Relaxed point defects in In2AlO4F (Pnma)

Each is one defect in a periodic cell, named by the atoms that it adds and removes. Nearby atoms may have rearranged, and its site needn't be the most stable one. Unless it was free, the lattice is the bulk crystal's, which may come from another functional.

Al in place of one O atom (Al17F16In32O63, charge +2, atomic moments summing to 0.8 μB), loosely relaxed in r2SCAN+rVV10:
128
Lattice="7.1405 -6.7411 0 7.1405 6.7411 0 0 0 15.0305" pbc="T T T"
O 5.896 -2.45 0.115
O 13.066 0.845 0.051
O 5.892 4.13 0.122
O 6.064 0.846 0.161
F 11.356 -0.831 0.686
F 11.349 2.519 0.678
F 4.063 -0.746 0.861
F 4.049 2.428 0.864
In 7.819 -2.451 1.14
In 8.045 0.845 1.144
In 7.831 4.134 1.128
In 7.702 -5.901 1.238
Al 4.718 0.843 1.242
Al 11.65 0.846 1.242
Al 4.464 -2.528 1.278
Al 11.597 -2.528 1.28
O 9.892 -2.322 1.954
O 9.902 4.017 1.957
O 10.019 0.846 2.071
O 7.565 -4.138 2.479
O 7.652 -0.767 2.541
O 7.656 2.464 2.541
O 7.544 5.807 2.471
O 12.613 0.844 2.697
O 5.313 -2.475 2.807
O 5.283 4.153 2.822
O 5.122 0.846 2.936
In 9.496 -3.937 3.318
In 2.337 -1.094 3.304
In 9.65 -0.783 3.524
In 9.654 2.484 3.523
In 6.025 -4.208 3.935
In 13.153 -0.851 3.932
In 6.161 -0.896 4.004
In 6.162 2.582 4.001
Al 3.681 0.848 4.118
O 8.953 -2.452 4.684
O 1.951 0.841 4.703
O 9.058 0.851 4.708
O 8.981 4.16 4.692
O 11.275 -0.854 4.924
O 11.281 2.538 4.918
O 4.235 -0.618 5.056
O 4.237 2.306 5.07
O 6.479 -5.901 5.332
O 6.408 -2.529 5.411
O 6.529 0.843 5.384
O 6.419 4.217 5.405
Al 8.087 -2.519 6.21
Al 1.016 0.842 6.168
Al 8.183 0.846 6.202
Al 8.095 4.211 6.208
In 4.338 -2.513 6.264
In 11.493 -2.541 6.275
In 11.537 0.844 6.267
F 7.785 -4.227 6.712
In 4.675 0.843 6.655
F 7.785 5.913 6.719
F 7.758 -0.826 6.765
F 7.759 2.517 6.761
O 9.561 -2.533 7.331
O 9.561 4.22 7.337
O 2.471 0.843 7.364
O 9.599 0.843 7.362
O 4.768 -4.201 7.628
O 11.91 -0.854 7.631
O 4.78 -0.939 7.766
O 4.781 2.624 7.773
F 6.553 -5.897 8.233
F 6.636 -2.552 8.224
F 6.635 4.236 8.228
F 6.493 0.843 8.302
Al 6.194 -4.218 8.811
In 2.739 -0.84 8.757
In 9.985 -0.849 8.772
Al 13.338 -0.837 8.813
In 2.733 2.527 8.751
In 9.991 2.533 8.777
Al 6.245 -0.899 8.892
Al 6.248 2.582 8.896
O 7.832 -4.228 9.639
O 7.898 -0.847 9.615
O 7.902 2.531 9.614
O 7.835 5.914 9.638
O 10.117 -2.558 10.088
O 2.976 -2.497 10.09
O 2.998 0.847 10.09
O 10.122 0.839 10.098
O 5.211 -4.196 10.243
O 12.358 -0.86 10.247
O 5.34 -0.849 10.363
O 5.352 2.536 10.373
In 8.193 -2.537 11.066
In 1.056 0.842 11.071
In 8.195 0.843 11.057
In 8.192 4.222 11.068
In 11.758 0.842 11.427
In 4.597 -2.52 11.456
In 4.609 0.843 11.461
In 4.599 4.206 11.455
O 8.82 -0.854 12.225
O 1.684 -0.837 12.242
O 8.829 2.538 12.22
O 8.81 -4.218 12.253
O 6.53 -5.902 12.387
O 6.542 -2.545 12.411
O 6.56 0.844 12.43
O 6.545 4.231 12.42
O 11.412 -0.854 12.878
O 4.268 -0.818 12.927
O 4.261 2.504 12.925
O 11.417 2.537 12.878
In 6.352 -4.212 13.718
Al 9.737 -4.227 13.716
Al 9.772 -0.857 13.674
Al 2.599 -0.828 13.711
In 6.371 -0.845 13.696
In 6.365 2.53 13.698
Al 9.778 2.539 13.672
In 6.338 5.896 13.727
F 2.98 -2.51 14.281
F 10.125 -2.545 14.288
F 2.945 0.842 14.332
F 10.113 0.84 14.254
O 8.305 -0.833 14.811
O 8.308 2.517 14.807
O 8.265 -4.214 14.875
O 1.123 -0.842 14.869

Al in place of one O atom (Al17F16In32O63, charge +4, atomic moments summing to 0.7 μB), loosely relaxed in r2SCAN+rVV10:
128
Lattice="7.1405 -6.7411 0 7.1405 6.7411 0 0 0 15.0305" pbc="T T T"
O 5.96 -2.437 0.096
O 6.238 0.844 0.103
O 13.215 0.845 0.139
O 5.96 4.123 0.094
F 4.056 -0.643 0.831
F 4.056 2.33 0.833
F 11.453 -0.826 0.858
In 0.98 0.844 0.854
F 11.449 2.515 0.857
In 8.191 0.844 1.135
Al 4.441 -2.457 1.16
In 7.859 -2.481 1.241
Al 4.918 0.843 1.182
Al 4.442 4.144 1.16
In 7.858 4.168 1.242
Al 11.82 0.845 1.366
O 2.816 -2.526 2.089
O 9.959 -2.527 2.09
O 10.154 0.844 2.197
O 7.685 -0.754 2.557
O 7.686 2.441 2.557
O 7.757 -4.325 2.707
O 5.392 -2.359 2.668
O 5.396 4.045 2.666
O 7.755 6.012 2.709
O 12.814 0.845 2.839
O 5.036 0.843 2.882
Al 7.46 -5.897 3.529
In 9.795 -4.017 3.611
In 2.657 -1.034 3.61
In 9.587 -0.802 3.579
In 9.586 2.491 3.579
In 5.864 -3.903 3.946
In 13.006 -1.152 3.946
In 6.082 -0.768 3.965
In 6.082 2.455 3.965
O 1.856 0.844 4.525
O 8.93 -2.47 4.706
O 8.929 4.16 4.705
O 9.023 0.844 4.791
O 11.235 -0.86 4.949
O 4.159 -0.853 5.006
O 4.159 2.54 5.005
O 11.234 2.548 4.95
O 6.606 -5.897 5.151
O 6.391 -2.457 5.404
O 6.443 0.843 5.382
O 6.391 4.144 5.405
Al 8.079 -2.503 6.227
Al 1.027 0.844 6.193
Al 8.079 4.19 6.228
Al 8.091 0.843 6.265
In 11.403 0.843 6.268
In 4.361 -2.51 6.391
In 11.501 -2.544 6.39
In 4.438 0.844 6.363
F 7.755 -4.22 6.643
F 7.755 5.907 6.644
F 7.721 -0.834 6.777
F 7.722 2.52 6.777
O 2.448 0.843 7.285
O 9.539 -2.53 7.362
O 9.54 0.842 7.405
O 9.54 4.216 7.362
O 4.766 -4.25 7.623
O 11.907 -0.805 7.622
O 4.762 -0.837 7.709
O 4.761 2.524 7.71
F 6.621 -5.898 8.128
F 6.575 -2.545 8.215
F 6.576 0.843 8.244
F 6.576 4.23 8.215
Al 6.219 -4.238 8.801
In 2.785 -0.837 8.773
Al 6.232 -0.849 8.848
In 9.965 -0.838 8.8
Al 13.36 -0.817 8.799
In 2.783 2.523 8.772
Al 6.232 2.534 8.848
In 9.964 2.523 8.8
O 7.858 -4.238 9.608
O 7.883 -0.851 9.628
O 7.883 2.536 9.628
O 7.858 5.924 9.608
O 2.994 -2.523 10.09
O 10.134 -2.533 10.091
O 2.997 0.843 10.075
O 10.12 0.843 10.14
O 5.244 -4.221 10.237
O 12.384 -0.833 10.235
O 5.306 -0.836 10.312
O 5.308 2.523 10.313
In 8.199 -2.537 11.037
In 8.2 4.223 11.036
In 1.08 0.843 11.081
In 8.206 0.843 11.063
In 4.633 -2.517 11.422
In 11.798 0.843 11.428
In 4.634 4.204 11.422
In 4.621 0.843 11.458
O 8.884 -4.185 12.214
O 1.746 -0.871 12.212
O 8.768 -0.868 12.314
O 8.766 2.555 12.315
O 6.577 -5.898 12.441
O 6.558 -2.571 12.376
O 6.573 0.843 12.392
O 6.558 4.259 12.375
O 4.341 -0.83 12.929
O 11.426 -0.847 12.879
O 4.34 2.517 12.928
O 11.425 2.533 12.878
In 6.525 -0.862 13.642
In 6.527 2.549 13.64
In 6.337 -4.185 13.726
Al 9.828 -4.162 13.658
Al 2.687 -0.893 13.658
Al 9.82 -0.852 13.702
Al 9.82 2.538 13.702
In 6.334 5.872 13.728
F 2.83 0.843 14.205
F 10.17 0.843 14.315
F 3.193 -2.522 14.436
F 10.334 -2.532 14.436
O 8.336 -4.066 14.832
O 1.194 -0.988 14.83
O 8.428 -0.888 14.903
O 8.429 2.575 14.903

In in place of one F atom (Al16F15In33O64, charge +2), loosely relaxed in r2SCAN+rVV10:
128
Lattice="7.1405 -6.7411 0 7.1405 6.7411 0 0 0 15.0305" pbc="T T T"
O 6.013 -2.526 0.049
O 13.153 0.837 0.049
O 6.008 0.835 0.058
O 6.008 4.217 0.057
F 4.209 -0.846 0.713
F 11.349 -0.843 0.713
F 4.239 2.527 0.708
F 11.375 2.526 0.721
Al 4.589 -2.525 1.22
Al 4.601 0.843 1.243
Al 11.729 0.836 1.22
Al 4.601 4.211 1.242
In 7.953 -5.907 1.253
In 7.952 -2.523 1.253
In 7.906 0.845 1.28
In 7.905 4.208 1.281
O 2.988 -2.555 2.144
O 10.127 -2.531 2.098
O 2.986 0.843 2.097
O 10.129 0.867 2.145
O 7.913 -4.215 2.623
O 5.632 -2.495 2.632
O 7.905 -0.839 2.648
O 12.773 0.805 2.631
O 7.906 5.892 2.65
O 5.642 0.842 2.655
O 7.889 2.526 2.664
O 5.644 4.212 2.653
In 2.72 -0.866 3.471
In 9.86 -0.823 3.471
In 2.71 2.527 3.498
In 9.8 2.526 3.558
In 6.152 -4.215 3.711
In 6.229 -0.828 3.891
In 6.209 2.527 3.905
In 6.228 5.881 3.891
O 9.432 -2.472 4.765
O 4.36 -0.899 4.831
O 11.5 -0.789 4.831
O 2.298 0.784 4.767
O 4.338 2.529 4.847
O 9.272 0.85 4.906
O 11.517 2.526 4.888
O 9.274 4.202 4.906
O 6.755 -5.87 5.24
O 6.75 -2.559 5.243
O 6.557 0.833 5.328
O 6.558 4.222 5.328
Al 8.392 -2.358 6.109
Al 1.253 0.671 6.108
In 4.07 -2.481 6.194
In 11.559 -2.522 6.19
In 4.417 0.836 6.188
In 11.207 0.793 6.194
Al 8.114 0.868 6.249
Al 8.116 4.187 6.248
In 6.722 -4.215 6.619
F 7.785 -0.833 6.776
F 7.713 2.528 6.797
F 7.788 5.887 6.775
O 9.596 -2.53 7.423
O 2.455 0.845 7.423
O 4.8 -4.216 7.531
O 9.492 0.876 7.51
O 9.494 4.178 7.509
O 4.709 -0.864 7.568
O 11.85 -0.822 7.568
O 4.749 2.528 7.564
F 6.488 0.835 8.238
F 6.49 4.218 8.237
F 6.314 -5.891 8.522
F 6.309 -2.539 8.522
In 2.862 2.527 8.802
Al 6.13 2.526 8.809
In 9.956 -0.859 8.867
Al 13.227 -0.877 8.864
In 2.814 -0.829 8.866
Al 6.086 -0.811 8.864
In 9.868 2.527 8.933
Al 6.05 -4.215 9.121
O 7.725 -0.835 9.682
O 7.732 2.526 9.682
O 7.725 5.887 9.683
O 7.689 -4.214 9.777
O 9.973 -2.563 10.158
O 2.823 -2.49 10.202
O 12.137 -0.886 10.219
O 4.998 -0.803 10.22
O 9.963 0.803 10.203
O 2.833 0.876 10.158
O 5.054 2.526 10.183
O 4.832 -4.216 10.285
In 8.093 -2.517 11.111
In 0.953 0.829 11.112
In 8.061 0.833 11.106
In 8.061 4.22 11.106
In 4.451 -2.493 11.548
In 11.591 0.803 11.549
In 4.495 0.862 11.486
In 4.493 4.19 11.485
O 6.406 -5.906 12.356
O 8.642 -4.214 12.37
O 6.406 -2.524 12.356
O 1.509 -0.844 12.373
O 8.65 -0.846 12.372
O 6.417 0.847 12.385
O 8.664 2.527 12.352
O 6.416 4.205 12.384
O 11.323 -0.867 12.909
O 4.182 -0.823 12.909
O 4.181 2.526 12.886
O 11.331 2.526 12.933
In 6.401 -4.215 13.71
Al 9.71 -4.215 13.749
In 6.403 -0.846 13.722
In 6.392 2.526 13.734
In 6.405 5.897 13.722
Al 9.713 -0.85 13.763
Al 2.573 -0.839 13.763
Al 9.708 2.526 13.757
F 2.952 -2.528 14.323
F 10.082 -2.536 14.313
F 2.943 0.847 14.314
F 10.094 0.838 14.323
O 8.308 -4.215 14.953
O 1.175 -0.855 14.967
O 8.316 -0.834 14.966
O 8.309 2.526 14.968

In in place of one F atom (Al16F15In33O64, charge +4), loosely relaxed in r2SCAN+rVV10:
128
Lattice="7.1405 -6.7411 0 7.1405 6.7411 0 0 0 15.0305" pbc="T T T"
O 6.06 -2.525 0.057
O 13.2 0.836 0.057
F 4.275 -0.877 0.737
F 11.419 -0.814 0.741
F 4.268 2.524 0.689
F 11.442 2.526 0.722
Al 4.632 0.835 1.176
Al 4.63 4.213 1.173
In 7.98 -5.886 1.289
Al 4.7 -2.551 1.273
In 7.978 -2.545 1.291
In 7.94 0.839 1.264
Al 11.842 0.863 1.273
In 7.942 4.208 1.262
O 10.195 -2.519 2.106
O 3.055 0.829 2.107
O 3.102 -2.574 2.164
O 10.244 0.884 2.165
O 5.727 0.841 2.567
O 5.724 4.198 2.563
O 8.005 -4.216 2.729
O 5.792 -2.555 2.682
O 8.017 -0.842 2.697
O 12.934 0.863 2.683
O 7.997 2.523 2.651
O 8.016 5.89 2.693
In 2.856 -0.913 3.448
In 10 -0.776 3.447
In 2.81 2.526 3.453
In 9.901 2.525 3.559
In 6.292 -0.789 3.795
In 6.295 2.52 3.81
In 6.289 5.83 3.783
In 6.315 -4.215 3.98
O 9.666 -2.373 4.832
O 4.538 -1.009 4.834
O 11.685 -0.676 4.832
O 2.515 0.685 4.832
O 4.428 2.523 4.757
O 9.357 0.836 4.914
O 11.563 2.527 4.903
O 9.356 4.212 4.911
O 6.625 4.194 5.246
O 6.627 0.854 5.252
O 6.941 -2.87 5.635
O 6.942 -5.529 5.656
Al 8.474 -2.148 6.005
Al 1.329 0.47 6.012
In 4.534 0.822 6.065
In 4.537 4.231 6.062
Al 8.169 0.915 6.21
Al 8.167 4.141 6.206
In 4.142 -2.535 6.259
In 11.285 0.85 6.258
F 7.77 -0.748 6.739
F 7.76 5.805 6.726
F 7.679 2.528 6.813
In 7.549 -4.205 7.313
O 9.187 -2.782 7.483
O 9.466 0.863 7.52
O 2.046 1.096 7.489
O 4.752 2.528 7.451
O 9.461 4.197 7.517
O 4.583 -4.211 7.607
O 11.663 -0.963 7.569
O 4.521 -0.723 7.572
F 6.433 0.826 8.215
F 6.435 4.23 8.214
F 6.137 -2.512 8.332
F 13.271 0.827 8.339
Al 13.119 -0.888 8.849
Al 5.98 -0.798 8.849
Al 6.138 2.528 8.756
In 2.68 -0.835 8.877
In 9.825 -0.85 8.879
In 3.118 2.526 8.861
In 9.768 2.529 8.942
Al 5.665 -4.215 9.047
O 7.401 -4.213 9.521
O 7.63 -0.874 9.65
O 7.674 2.528 9.686
O 7.627 5.929 9.651
O 9.882 -2.574 10.134
O 2.742 0.885 10.136
O 4.973 2.526 10.081
O 2.727 -2.47 10.222
O 12.043 -0.865 10.204
O 4.908 -0.825 10.207
O 9.867 0.786 10.224
O 4.654 -4.214 10.359
In 7.984 -5.906 11.065
In 7.984 -2.521 11.064
In 7.997 0.824 11.122
In 7.998 4.23 11.122
In 11.56 -2.525 11.487
In 4.42 0.836 11.488
In 4.355 -2.486 11.591
In 11.495 0.798 11.591
O 6.334 -5.891 12.334
O 8.554 -4.214 12.302
O 6.334 -2.54 12.334
O 6.343 0.843 12.341
O 6.342 4.208 12.34
O 8.56 -0.879 12.393
O 1.419 -0.809 12.392
O 8.582 2.527 12.387
O 4.098 2.526 12.807
O 11.265 -0.875 12.907
O 4.124 -0.816 12.907
O 11.285 2.526 12.965
In 6.354 -4.215 13.718
Al 9.648 -4.216 13.698
In 6.409 -0.858 13.704
In 6.41 2.525 13.693
In 6.408 5.908 13.704
Al 9.668 -0.863 13.768
Al 2.526 -0.827 13.768
Al 9.673 2.525 13.774
F 10.074 -2.552 14.314
F 2.893 -2.518 14.303
F 10.035 0.827 14.303
F 2.93 0.862 14.311
O 8.3 -4.215 14.955
O 8.317 -0.853 15.009
O 1.175 -0.838 15.008
O 6.026 0.833 15.023
O 8.302 2.524 14.991
O 6.025 4.217 15.022

In in place of one F atom (Al16F15In33O64, charge +3, atomic moments summing to 0.7 μB), loosely relaxed in r2SCAN+rVV10:
128
Lattice="7.1405 -6.7411 0 7.1405 6.7411 0 0 0 15.0305" pbc="T T T"
O 6.018 0.832 0.047
O 6.018 4.22 0.047
O 6.034 -2.522 0.068
O 13.175 0.833 0.068
F 4.21 -0.847 0.712
F 11.351 -0.841 0.712
F 4.249 2.527 0.706
F 11.399 2.526 0.739
In 7.999 -5.91 1.229
Al 4.595 -2.519 1.213
In 7.997 -2.52 1.229
Al 4.615 0.842 1.225
Al 11.736 0.831 1.213
Al 4.615 4.212 1.225
In 7.905 0.846 1.282
In 7.904 4.207 1.284
O 10.148 -2.529 2.101
O 3.007 0.842 2.1
O 2.999 -2.563 2.159
O 10.139 0.876 2.158
O 7.945 -4.215 2.605
O 5.618 -2.478 2.646
O 5.663 0.837 2.637
O 12.757 0.788 2.648
O 5.665 4.216 2.636
O 7.927 -0.854 2.665
O 7.907 2.526 2.673
O 7.928 5.907 2.665
In 2.75 -0.868 3.461
In 9.89 -0.818 3.461
In 2.736 2.528 3.485
In 6.162 -4.216 3.628
In 9.818 2.527 3.566
In 6.237 -0.82 3.877
In 6.217 2.526 3.885
In 6.238 5.873 3.878
O 9.517 -2.455 4.793
O 4.387 -0.937 4.838
O 11.529 -0.749 4.839
O 2.376 0.772 4.793
O 4.358 2.528 4.83
O 9.267 0.873 4.93
O 9.268 4.18 4.929
O 4.464 -4.214 4.97
O 6.866 -5.797 5.227
O 6.865 -2.629 5.225
O 6.542 0.823 5.315
O 6.543 4.231 5.316
Al 8.428 -2.34 6.096
Al 1.289 0.655 6.097
In 3.955 -2.453 6.227
In 11.554 -2.525 6.177
In 4.412 0.839 6.176
In 11.097 0.766 6.227
Al 8.072 0.873 6.26
Al 8.073 4.181 6.261
In 6.43 -4.212 6.494
F 7.768 -0.844 6.746
F 7.772 5.898 6.745
F 7.656 2.527 6.804
O 9.53 -2.595 7.445
O 2.392 0.906 7.446
O 9.417 0.866 7.541
O 4.749 2.528 7.54
O 9.417 4.185 7.541
O 4.675 -4.216 7.61
O 4.651 -0.862 7.583
O 11.791 -0.826 7.584
F 6.469 0.815 8.226
F 6.472 4.239 8.225
F 6.36 -5.86 8.392
F 6.353 -2.57 8.396
In 2.906 2.527 8.847
Al 6.126 2.527 8.793
In 9.899 -0.866 8.885
Al 13.215 -0.851 8.854
In 2.76 -0.822 8.885
Al 6.074 -0.837 8.854
In 9.842 2.526 8.964
Al 6.061 -4.216 9.134
O 7.714 -0.859 9.672
O 7.711 2.526 9.684
O 7.715 5.911 9.673
O 7.692 -4.215 9.773
O 2.816 -2.491 10.213
O 9.975 -2.548 10.173
O 12.154 -0.853 10.224
O 5.013 -0.834 10.225
O 9.955 0.802 10.214
O 2.835 0.86 10.174
O 5.019 2.526 10.151
O 4.847 -4.216 10.296
In 8.09 -2.523 11.128
In 0.951 0.834 11.129
In 8.055 0.829 11.112
In 8.055 4.223 11.111
In 4.502 0.85 11.485
In 4.501 4.202 11.484
In 4.452 -2.498 11.559
In 11.593 0.808 11.56
O 6.409 -5.898 12.373
O 8.662 -4.214 12.358
O 6.409 -2.533 12.373
O 1.503 -0.846 12.382
O 8.644 -0.845 12.381
O 6.415 0.845 12.379
O 8.656 2.527 12.36
O 6.415 4.207 12.378
O 11.327 -0.863 12.911
O 4.186 -0.827 12.91
O 4.197 2.526 12.878
O 11.329 2.526 12.94
In 6.396 -4.215 13.727
Al 9.728 -4.215 13.738
In 6.415 -0.848 13.719
In 6.402 2.526 13.725
In 6.416 5.898 13.719
Al 2.582 -0.846 13.764
Al 9.722 -0.844 13.764
Al 9.707 2.526 13.762
F 2.969 -2.532 14.34
F 10.092 -2.535 14.315
F 2.952 0.845 14.315
F 10.109 0.843 14.339
O 8.323 -4.215 14.94
O 1.191 -0.865 14.975
O 8.331 -0.824 14.974
O 8.312 2.526 14.976

In in place of one F atom (Al16F15In33O64, charge +1, atomic moments summing to 0.7 μB), loosely relaxed in r2SCAN+rVV10:
128
Lattice="7.1405 -6.7411 0 7.1405 6.7411 0 0 0 15.0305" pbc="T T T"
O 6.009 -2.526 0.048
O 13.149 0.836 0.048
O 6.01 0.836 0.063
O 6.01 4.215 0.062
F 4.204 -0.842 0.697
F 11.346 -0.847 0.698
F 4.238 2.526 0.7
F 11.37 2.526 0.709
Al 4.579 -2.523 1.213
Al 4.602 0.842 1.245
Al 11.719 0.834 1.213
Al 4.602 4.21 1.245
In 7.952 -5.909 1.251
In 7.951 -2.521 1.252
In 7.913 0.846 1.283
In 7.91 4.206 1.284
O 2.981 -2.551 2.131
O 10.129 -2.531 2.091
O 2.987 0.842 2.092
O 10.122 0.863 2.131
O 7.91 -4.216 2.608
O 5.624 -2.488 2.62
O 7.9 -0.843 2.643
O 12.764 0.798 2.62
O 7.901 5.896 2.643
O 5.642 0.842 2.657
O 7.88 2.525 2.661
O 5.647 4.21 2.654
In 2.714 -0.868 3.473
In 9.855 -0.823 3.473
In 2.709 2.527 3.494
In 9.79 2.526 3.558
In 6.147 -4.215 3.686
In 13.366 -0.857 3.895
In 6.225 -0.832 3.895
In 6.213 2.526 3.915
O 9.456 -2.479 4.776
O 4.356 -0.908 4.837
O 11.497 -0.781 4.836
O 2.322 0.79 4.778
O 4.343 2.528 4.843
O 9.254 0.841 4.905
O 11.523 2.527 4.913
O 9.255 4.212 4.905
O 6.792 -5.863 5.184
O 6.786 -2.566 5.188
O 6.545 0.827 5.332
O 6.545 4.227 5.332
Al 8.384 -2.379 6.1
Al 1.246 0.69 6.099
In 4.039 -2.471 6.223
In 11.546 -2.526 6.185
In 4.404 0.84 6.183
In 11.179 0.782 6.222
Al 8.094 0.854 6.253
Al 8.095 4.2 6.252
In 6.649 -4.216 6.589
F 7.756 -0.858 6.774
F 7.704 2.528 6.789
F 7.756 5.912 6.775
O 9.579 -2.539 7.426
O 2.437 0.854 7.427
O 9.448 0.854 7.521
O 9.449 4.203 7.52
O 4.73 -4.213 7.597
O 4.692 -0.843 7.596
O 11.833 -0.843 7.597
O 4.744 2.527 7.581
F 6.494 0.835 8.244
F 6.495 4.218 8.245
F 6.308 -5.896 8.535
F 6.305 -2.533 8.533
In 2.846 2.527 8.801
Al 6.134 2.526 8.81
In 9.934 -0.859 8.865
Al 13.226 -0.879 8.87
In 2.793 -0.827 8.866
Al 6.085 -0.808 8.869
In 9.881 2.528 8.919
Al 6.055 -4.213 9.109
O 7.73 -0.834 9.684
O 7.74 2.526 9.683
O 7.73 5.888 9.684
O 7.704 -4.214 9.764
O 9.991 -2.56 10.162
O 2.844 -2.493 10.204
O 12.168 -0.887 10.247
O 5.028 -0.799 10.247
O 9.985 0.807 10.204
O 2.85 0.874 10.162
O 5.073 2.526 10.197
O 4.888 -4.214 10.325
In 8.102 -2.519 11.102
In 0.961 0.831 11.103
In 8.08 0.835 11.101
In 8.079 4.218 11.101
In 4.51 0.864 11.493
In 4.511 4.189 11.492
In 4.469 -2.492 11.551
In 11.61 0.804 11.551
O 8.688 2.526 12.341
O 6.428 -5.909 12.365
O 8.662 -4.214 12.353
O 6.428 -2.521 12.365
O 1.532 -0.843 12.357
O 8.674 -0.846 12.356
O 6.439 0.85 12.388
O 6.439 4.201 12.387
O 11.335 -0.868 12.918
O 4.195 -0.822 12.917
O 4.191 2.526 12.892
O 11.343 2.526 12.946
In 6.397 -4.215 13.714
Al 9.713 -4.216 13.744
In 6.404 -0.841 13.727
In 6.392 2.526 13.74
In 6.404 5.891 13.726
Al 9.719 -0.852 13.76
Al 2.578 -0.838 13.76
Al 9.715 2.526 13.757
F 2.952 -2.526 14.311
F 10.077 -2.538 14.303
F 2.938 0.849 14.304
F 10.094 0.836 14.312
O 8.302 -4.215 14.936
O 1.173 -0.855 14.952
O 8.314 -0.835 14.952
O 8.308 2.526 14.955

In in place of one O atom (Al16F16In33O63, charge +1), loosely relaxed in r2SCAN+rVV10:
128
Lattice="7.1405 -6.7411 0 7.1405 6.7411 0 0 0 15.0305" pbc="T T T"
O 5.908 -2.486 0.07
O 13.05 0.803 0.071
O 5.982 0.854 0.123
O 5.982 4.204 0.122
F 11.241 -0.924 0.728
F 4.102 -0.759 0.729
F 4.16 2.529 0.7
F 11.305 2.528 0.774
In 8.159 -2.443 0.993
In 1.018 0.758 0.994
Al 4.426 -2.461 1.206
Al 11.568 0.777 1.207
Al 4.558 0.882 1.31
In 7.865 0.86 1.291
Al 4.558 4.175 1.31
In 7.864 4.198 1.292
O 2.82 -2.493 2.096
O 9.96 0.81 2.096
O 10.029 -2.604 2.163
O 2.888 0.922 2.163
In 6.65 -4.212 2.382
O 7.743 -0.908 2.55
O 7.745 5.967 2.55
O 5.355 -2.511 2.698
O 5.533 0.845 2.743
O 12.496 0.825 2.699
O 7.787 2.528 2.657
O 5.536 4.212 2.741
In 9.761 2.529 3.546
In 2.507 -0.841 3.569
In 9.647 -0.842 3.568
In 9.599 -4.212 3.677
In 6.101 -0.876 3.928
In 13.242 -0.808 3.928
In 6.115 2.529 3.966
In 6.283 -4.213 4.827
O 8.943 -2.492 4.762
O 1.803 0.809 4.764
O 9.117 0.854 4.786
O 9.115 4.204 4.784
O 11.309 -0.889 4.886
O 4.168 -0.795 4.887
O 4.165 2.53 4.921
O 11.315 2.53 5.014
O 6.48 0.836 5.373
O 6.48 4.223 5.373
O 6.393 -2.278 5.655
O 13.533 0.594 5.656
Al 8.112 0.874 6.211
Al 8.113 4.184 6.211
In 4.232 -2.461 6.291
In 11.548 -2.529 6.281
Al 8.124 -2.43 6.308
Al 0.983 0.747 6.309
In 4.406 0.847 6.28
In 11.37 0.777 6.29
F 7.741 -4.212 6.725
F 7.709 2.53 6.791
F 7.819 -0.761 6.873
F 7.818 5.819 6.874
O 9.575 -2.529 7.387
O 2.434 0.846 7.388
O 9.536 0.883 7.42
O 9.536 4.175 7.419
O 4.78 -4.213 7.633
O 4.768 2.529 7.64
O 11.862 -0.858 7.678
O 4.721 -0.825 7.678
F 6.573 -5.908 8.274
F 6.571 -2.517 8.276
F 6.531 0.846 8.272
F 6.531 4.212 8.274
Al 6.197 -4.213 8.814
In 2.798 -0.85 8.8
Al 6.195 -0.84 8.825
In 9.939 -0.834 8.8
Al 13.336 -0.844 8.825
In 2.835 2.529 8.792
Al 6.209 2.529 8.826
In 9.996 2.529 8.809
O 7.854 -4.212 9.595
O 7.851 -0.83 9.629
O 7.851 2.529 9.643
O 7.851 5.889 9.63
O 2.979 -2.534 10.132
O 10.125 -2.514 10.099
O 2.985 0.831 10.099
O 10.119 0.85 10.133
O 5.244 -4.212 10.264
O 5.264 -0.849 10.286
O 12.404 -0.834 10.286
O 5.229 2.529 10.258
In 8.18 -2.524 11.042
In 1.04 0.842 11.042
In 8.179 0.852 11.065
In 8.18 4.207 11.066
In 4.635 -2.53 11.449
In 4.62 0.845 11.441
In 11.774 0.847 11.45
In 4.62 4.214 11.44
O 8.927 -4.211 12.11
O 1.688 -0.851 12.218
O 8.827 -0.831 12.218
O 8.763 2.529 12.31
O 6.565 -5.88 12.417
O 6.565 -2.545 12.418
O 6.54 0.836 12.411
O 6.54 4.222 12.41
O 4.286 -0.85 12.878
O 11.426 -0.834 12.878
O 4.334 2.529 12.894
O 11.387 2.529 12.881
Al 9.811 -4.213 13.587
Al 2.648 -0.875 13.653
In 6.352 -0.832 13.733
Al 9.787 -0.809 13.652
In 6.432 2.529 13.736
Al 9.759 2.529 13.735
In 6.352 5.89 13.733
In 6.307 -4.213 13.764
F 10.093 -2.514 14.218
F 2.956 0.83 14.219
F 3.051 -2.533 14.324
F 10.188 0.85 14.323
O 8.356 -4.215 14.703
O 1.2 -0.926 14.814
O 8.34 -0.757 14.814
O 8.333 2.53 14.924
